Relaxed point defects in BaCa2Sn2O7 (Cmc21)

Each is one defect in a periodic cell, named by the atoms that it adds and removes. Nearby atoms may have rearranged, and its site needn't be the most stable one. Unless it was free, the lattice is the bulk crystal's, which may come from another functional.

One O vacancy (Ba8Ca16O55Sn16), relaxed in r2SCAN:
95
Lattice="0 -11.5731 0 9.9809 -14.4663 -5.7623 9.9809 14.4663 5.7623" pbc="T T T"
O 9.995 -21.885 -5.456
Ba 9.999 -18.789 -5.452
Ba 10.028 -24.583 -5.416
O 10.016 -16.073 -5.434
O 12.352 -17.474 -4.179
O 8.134 -20.126 -4.129
O 8.159 -14.325 -4.122
O 12.403 -11.634 -4.141
O 12.007 -20.325 -3.94
O 12.07 -14.473 -3.867
O 7.8 -17.179 -3.821
O 7.76 -11.396 -3.837
O 5.894 -13.347 -2.867
O 5.907 -7.544 -2.855
Ca 6.21 -15.684 -2.756
Ca 6.184 -9.889 -2.781
Ba 10.022 -15.817 -2.565
Ba 9.949 -10.047 -2.615
Sn 7.886 -7.194 -2.554
Sn 12.09 -7.187 -2.609
O 9.986 -7.02 -2.566
Sn 7.864 -12.983 -2.547
O 9.939 -12.785 -2.517
Ca 13.833 -9.848 -2.499
Ca 13.767 -15.614 -2.352
Sn 12.119 -12.838 -2.441
O 4.098 -16.231 -2.342
O 4.098 -10.461 -2.318
O 14.075 -7.558 -2.343
O 14.11 -13.282 -2.175
O 7.945 -14.618 -1.263
O 2.251 -14.318 -1.276
O 7.933 -8.826 -1.278
O 2.258 -8.553 -1.286
O 12.228 -5.646 -1.287
O 1.859 -11.466 -1.057
O 11.839 -8.609 -1.106
O 1.858 -5.667 -1.044
O 11.853 -2.796 -0.992
O 7.569 -11.756 -0.924
O 17.661 -8.888 -0.923
O 7.625 -5.977 -0.922
O 17.657 -3.084 -0.903
O 14.081 -9.863 -0.096
Ca 3.779 -10.259 0.123
Ca 13.768 -7.454 0.079
O 4.106 -6.831 0.069
Ca 3.791 -4.471 0.098
O 14.081 -4.009 0.101
O 4.096 -1.052 0.075
Sn 12.098 -10.23 0.2
Ca 13.838 -1.707 0.225
O 9.961 -10.344 0.256
Sn 7.862 -10.141 0.308
Ba 10.006 -7.26 0.284
Sn 17.865 -7.254 0.305
Sn 2.121 -7.222 0.288
O 9.979 -4.538 0.316
Sn 7.877 -4.356 0.316
Sn 12.091 -4.375 0.323
Ba 9.954 -1.483 0.323
Sn 17.895 -1.451 0.325
Sn 2.122 -1.411 0.333
Ca 16.188 -10.32 0.485
Ca 6.212 -7.39 0.512
O 15.876 -6.899 0.528
Ca 16.19 -4.534 0.497
Ca 6.191 -1.594 0.548
O 5.89 -9.746 0.581
O 5.897 -3.963 0.558
O 15.92 -1.097 0.581
O 12.337 -6.01 1.532
O 12.324 -0.241 1.514
O 8.162 3.013 1.634
O 8.116 -2.775 1.664
O 12.088 2.699 1.801
O 7.765 -5.622 1.931
O 12.032 -3.073 1.908
O 7.762 0.159 1.929
O 5.933 4.029 2.912
O 5.894 -1.737 2.964
Ca 6.202 1.695 3.016
Ca 6.188 7.492 2.99
Sn 12.105 4.338 3.144
Sn 7.887 -1.413 3.226
Sn 12.088 -1.426 3.173
O 9.989 -1.246 3.19
Ba 10.014 1.488 3.162
Sn 7.914 4.36 3.205
O 10.014 4.522 3.166
Ba 9.986 7.263 3.195
Ca 13.794 1.673 3.411
Ca 13.8 7.468 3.39
O 7.964 2.732 4.486
O 7.949 8.527 4.495
